Relaxed structures from a DFT study of an O vacancy in a stack of orthorhombic Hf0.5Zr0.5O2 between TiN(111) electrodes with 5.6 more O per nm²

They can include metastable forms and reference structures, such as a clean host or a free molecule. Learned potentials proposed many of the starting structures, and made any amorphous part.

A periodic cell (Hf36N60O161Ti80Zr36, net moment 0.9 μB), relaxed in HSE06:
373
Lattice="15.1531 0 0 0 10.5307 0 -0.4786 1.3889 25.1728" pbc="T T T"
Ti 10.671 2.465 0.021
Ti 10.77 7.764 0.036
Ti 12.263 10.418 0.022
Ti 7.683 2.413 0.081
Ti 1.724 2.504 0.079
Ti 3.224 5.066 0.08
Ti 9.22 5.065 0.053
Ti 12.317 5.187 0.072
Ti 7.706 7.697 0.059
Ti 1.703 7.783 0.087
Ti 3.197 10.319 0.061
Ti 9.239 10.343 0.08
N 12.253 3.437 1.046
N 1.678 0.735 1.126
N 10.753 0.749 1.14
N 4.714 0.761 1.132
N 13.768 0.844 1.085
N 0.193 3.443 1.097
N 6.196 3.41 1.126
N 1.673 6.005 1.119
N 4.714 6.045 1.147
N 10.774 5.991 1.101
N 0.138 8.694 1.082
N 6.207 8.677 1.123
N 12.291 8.694 1.097
N 7.75 0.723 1.174
N 9.187 3.337 1.181
N 3.19 3.388 1.203
N 7.756 5.991 1.156
N 13.781 6.075 1.183
N 9.221 8.606 1.159
N 3.166 8.65 1.199
Ti 6.263 1.605 2.337
Ti 9.248 1.636 2.305
Ti 0.157 1.662 2.284
Ti 3.183 1.675 2.278
Ti 12.274 1.716 2.256
Ti 1.702 4.316 2.322
Ti 7.679 4.314 2.32
Ti 10.731 4.29 2.271
Ti 13.824 4.305 2.256
Ti 0.149 6.919 2.308
Ti 6.266 6.881 2.326
Ti 9.259 6.899 2.295
Ti 3.223 6.958 2.296
Ti 12.28 6.976 2.286
Ti 4.675 9.46 2.343
Ti 1.716 9.582 2.333
Ti 7.697 9.583 2.335
Ti 10.749 9.568 2.275
Ti 13.804 9.587 2.25
Ti 4.698 4.201 2.366
N 1.672 2.543 3.532
N 10.763 2.518 3.534
N 13.787 2.557 3.509
N 0.16 5.173 3.532
N 12.274 5.176 3.522
N 1.664 7.805 3.53
N 10.768 7.784 3.535
N 13.79 7.822 3.522
N 0.157 10.439 3.521
N 12.286 10.451 3.511
N 4.708 2.518 3.57
N 7.723 2.501 3.57
N 6.201 5.13 3.574
N 9.219 5.144 3.561
N 3.193 5.162 3.557
N 4.71 7.786 3.579
N 7.727 7.768 3.568
N 3.191 10.424 3.554
N 6.202 10.393 3.57
N 9.223 10.403 3.561
Ti 10.755 0.749 4.784
Ti 1.626 0.785 4.794
Ti 4.677 0.77 4.769
Ti 13.8 0.779 4.765
Ti 0.131 3.417 4.776
Ti 3.188 3.377 4.84
Ti 9.277 3.392 4.787
Ti 12.293 3.408 4.774
Ti 1.634 6.048 4.803
Ti 4.681 6.032 4.766
Ti 10.749 6.011 4.787
Ti 13.803 6.038 4.79
Ti 3.178 8.642 4.842
Ti 9.271 8.641 4.787
Ti 0.119 8.69 4.778
Ti 12.297 8.676 4.78
Ti 7.701 0.706 4.859
Ti 6.243 3.362 4.851
Ti 7.699 5.98 4.85
Ti 6.233 8.626 4.851
N 0.15 1.689 5.947
N 3.17 1.673 5.92
N 12.265 1.7 5.925
N 1.671 4.328 5.941
N 10.763 4.315 5.9
N 13.775 4.317 5.949
N 3.183 6.942 5.929
N 0.16 6.958 5.95
N 12.267 6.964 5.934
N 1.671 9.594 5.945
N 10.761 9.583 5.895
N 13.775 9.589 5.941
N 6.183 1.594 6.012
N 9.249 1.631 5.966
N 7.76 4.237 6.015
N 4.7 4.277 5.98
N 6.191 6.853 6.011
N 9.252 6.891 5.968
N 4.698 9.547 5.972
N 7.76 9.503 6.016
Ti 1.705 2.58 7.007
Ti 10.756 2.604 7.002
Ti 13.795 2.572 7.031
Ti 0.152 5.2 7.048
Ti 3.183 5.234 7.019
Ti 12.216 5.207 6.99
Ti 1.707 7.841 7.017
Ti 13.806 7.843 7.03
Ti 10.761 7.877 7.006
Ti 0.152 10.466 7.041
Ti 3.195 10.503 7.018
Ti 12.226 10.478 6.983
Ti 4.67 2.506 7.108
Ti 7.726 2.462 7.073
Ti 6.192 5.069 7.115
Ti 9.273 5.147 7.098
Ti 7.735 7.736 7.072
Ti 4.69 7.783 7.106
Ti 6.194 10.339 7.11
Ti 9.278 10.411 7.102
O 1.627 0.869 8.318
O 10.758 0.859 8.26
O 3.175 3.49 8.273
O 12.306 3.495 8.313
O 1.629 6.13 8.323
O 10.754 6.138 8.27
O 3.172 8.761 8.273
O 12.32 8.779 8.281
O 4.556 0.623 8.533
O 7.53 0.585 8.516
O 13.99 0.776 8.523
O 6.367 3.2 8.51
O 9.362 3.25 8.517
O -0.048 3.403 8.523
O 7.524 5.84 8.508
O 4.551 5.884 8.53
O 13.998 6.038 8.534
O 6.377 8.477 8.522
O 9.365 8.505 8.513
O -0.051 8.673 8.535
Hf 0.469 1.76 9.777
Hf 13.457 4.398 9.774
Hf 0.466 7.021 9.784
Hf 13.458 9.656 9.761
Hf 5.874 1.536 9.885
Hf 8.041 4.17 9.87
Hf 5.861 6.793 9.883
Hf 8.022 9.436 9.852
Hf 10.62 1.927 10.002
Hf 3.299 4.562 10.019
Hf 10.583 7.174 10.022
Hf 3.302 9.828 10.02
O 12.077 5.77 10.626
O 12.091 11.064 10.638
O 1.838 3.164 10.659
O 9.246 5.729 10.73
O 1.836 8.43 10.663
O 4.605 3.121 10.79
O 4.612 8.395 10.79
O 12.013 8.507 10.815
O 9.306 11.051 10.759
O 1.907 0.616 10.869
O 7.245 2.547 10.919
O 12.02 3.239 10.87
O 6.635 5.151 10.89
O 1.902 5.878 10.868
O 7.24 7.792 10.922
O 6.681 10.444 10.929
O 14.506 3.17 11.131
O 14.495 8.427 11.139
O 14.575 11.062 11.134
O 14.568 5.805 11.152
O 9.442 8.624 11.193
O 4.437 0.66 11.254
O 9.493 3.289 11.251
O 4.424 5.932 11.254
Zr 3.07 2.113 12.095
Zr 10.859 4.689 12.099
Zr 3.075 7.382 12.097
Zr 10.852 10.011 12.062
Zr 13.041 1.905 12.157
Zr 0.901 4.549 12.177
Zr 13.031 7.198 12.162
Zr 0.902 9.819 12.175
O 10.664 6.799 12.259
Zr 8.459 1.69 12.412
Zr 5.447 4.337 12.423
Zr 8.467 7.014 12.417
Zr 5.439 9.617 12.438
O 1.648 3.065 13.441
O 6.867 3.133 13.444
O 11.83 3.199 13.432
O 12.387 5.642 13.385
O 7.074 5.781 13.411
O 2.106 5.853 13.432
O 1.649 8.338 13.447
O 6.89 8.405 13.426
O 11.903 8.535 13.409
O 7.028 11.033 13.445
O 12.284 10.98 13.423
O 2.093 11.112 13.442
O 4.316 2.676 13.686
O 9.645 5.216 13.749
O 4.332 7.946 13.683
O 9.602 10.552 13.657
O 14.184 2.44 13.884
O -0.203 5.065 13.918
O 14.195 7.702 13.869
O -0.243 10.357 13.883
O 9.215 2.584 14.066
O 4.702 5.255 14.082
O 9.206 7.877 14.11
O 4.678 10.524 14.095
Hf 10.901 1.602 14.627
Hf 10.924 6.867 14.581
Hf 0.707 1.568 14.72
Hf 5.82 1.641 14.731
Hf 3.022 4.246 14.659
Hf 13.261 4.194 14.683
Hf 8.095 4.254 14.721
Hf 0.713 6.835 14.707
Hf 5.844 6.899 14.721
Hf 3.011 9.51 14.671
Hf 8.089 9.54 14.725
Hf 13.242 9.489 14.692
O 12.176 5.594 15.865
O 11.858 8.225 15.9
O 12.17 10.859 15.93
O 1.77 2.953 15.96
O 6.785 3.008 16
O 11.827 2.965 15.986
O 2.077 5.592 15.971
O 7.116 5.637 15.966
O 1.76 8.215 15.973
O 6.801 8.278 15.985
O 2.07 10.849 15.984
O 7.11 10.912 15.982
O 9.785 1.065 16.358
O 4.127 3.716 16.401
O 14.261 3.673 16.436
O -0.313 6.31 16.443
O 9.823 6.362 16.352
O 4.126 8.979 16.405
O 14.254 8.951 16.436
O -0.296 1.045 16.466
O 4.761 1.133 16.504
O 9.144 3.741 16.456
O 4.773 6.4 16.49
O 9.146 9.03 16.479
Zr 8.186 1.978 17.239
Zr 13.188 1.96 17.248
Zr 10.844 4.574 17.179
Zr 8.22 7.224 17.238
Zr 13.199 7.23 17.196
Zr 10.795 9.874 17.229
Zr 3.112 1.979 17.29
Zr 0.72 4.592 17.264
Zr 5.742 4.61 17.272
Zr 3.123 7.24 17.282
Zr 0.709 9.861 17.297
Zr 5.74 9.875 17.263
O 12.18 5.867 18.427
O 7.134 5.921 18.52
O 11.844 8.518 18.461
O 7.132 11.184 18.532
O 12.128 11.206 18.527
O 1.741 3.288 18.571
O 6.818 3.293 18.576
O 2.074 5.914 18.564
O 1.761 8.558 18.589
O 6.779 8.552 18.568
O 2.051 11.194 18.579
O 9.239 2.593 18.928
O 9.797 5.19 18.892
O 14.234 7.868 18.93
O 4.139 2.621 19.012
O 14.204 2.569 18.962
O -0.319 5.224 18.962
O 4.706 5.226 18.979
O 9.189 7.835 18.962
O 4.145 7.879 19.01
O -0.344 10.487 19.013
O 4.707 10.5 18.978
O 9.765 10.452 18.966
Hf 13.132 4.304 19.669
Hf 10.868 6.912 19.735
Hf 0.682 1.694 19.822
Hf 5.803 1.691 19.775
Hf 10.794 1.658 19.802
Hf 3.073 4.326 19.848
Hf 8.204 4.325 19.812
Hf 0.677 6.944 19.783
Hf 5.805 6.944 19.77
Hf 8.14 9.549 19.813
Hf 13.149 9.545 19.775
Hf 3.118 9.582 19.846
O 11.841 3.003 20.95
O 12.131 5.623 20.948
O 11.793 8.28 21.02
O 7.067 5.592 21.078
O 7.068 10.869 21.088
O 12.167 10.949 21.15
O 1.707 2.997 21.156
O 6.769 2.991 21.175
O 2.039 5.657 21.171
O 6.793 8.224 21.18
O 1.675 8.281 21.198
O 2.089 10.9 21.17
O 9.663 6.254 21.298
O 9.227 3.616 21.447
O 14.195 3.658 21.359
O 4.693 6.306 21.399
O -0.383 6.374 21.412
O 14.148 8.986 21.428
O 9.685 11.524 21.42
O 4.706 11.581 21.411
O 4.113 3.668 21.548
O 9.19 8.892 21.482
O -0.33 11.566 21.52
O 4.12 8.903 21.555
Zr 10.789 9.831 22.236
Zr 8.16 1.944 22.264
Zr 3.131 1.968 22.259
Zr 13.249 2.095 22.303
Zr 10.822 4.714 22.313
Zr 8.184 7.126 22.284
Zr 3.124 7.151 22.303
Zr 0.582 9.824 22.274
Zr 0.413 4.745 22.386
Zr 5.667 4.728 22.416
Zr 5.655 9.976 22.427
Zr 13.225 7.285 22.532
O 11.675 6.308 23.345
O 14.053 5.534 23.619
O 11.864 3.233 23.68
O 6.994 5.874 23.727
O 11.909 8.859 23.653
O -0.26 3.082 23.841
O 9.562 5.273 23.819
O 4.225 5.707 23.84
O -0.221 8.412 23.812
O 4.232 10.951 23.847
O 7.134 11.049 23.771
O 5.746 3.212 23.888
O 1.46 5.664 23.925
O 5.731 8.49 23.909
O 1.246 10.88 23.928
O 13.338 11.244 23.884
O 8.658 2.821 24.016
O 2.754 2.94 24.006
O 2.742 8.237 23.997
O 8.718 8.152 23.987
O 10.227 10.88 23.982
Ti 13.387 4.002 25.071
Ti -0.374 6.643 25.113
Ti 5.709 6.651 25.142
Ti 13.312 9.132 25.088
Ti -0.317 11.879 25.129
Ti 5.738 11.901 25.138
Ti 4.195 3.992 25.166
Ti 4.172 9.262 25.169
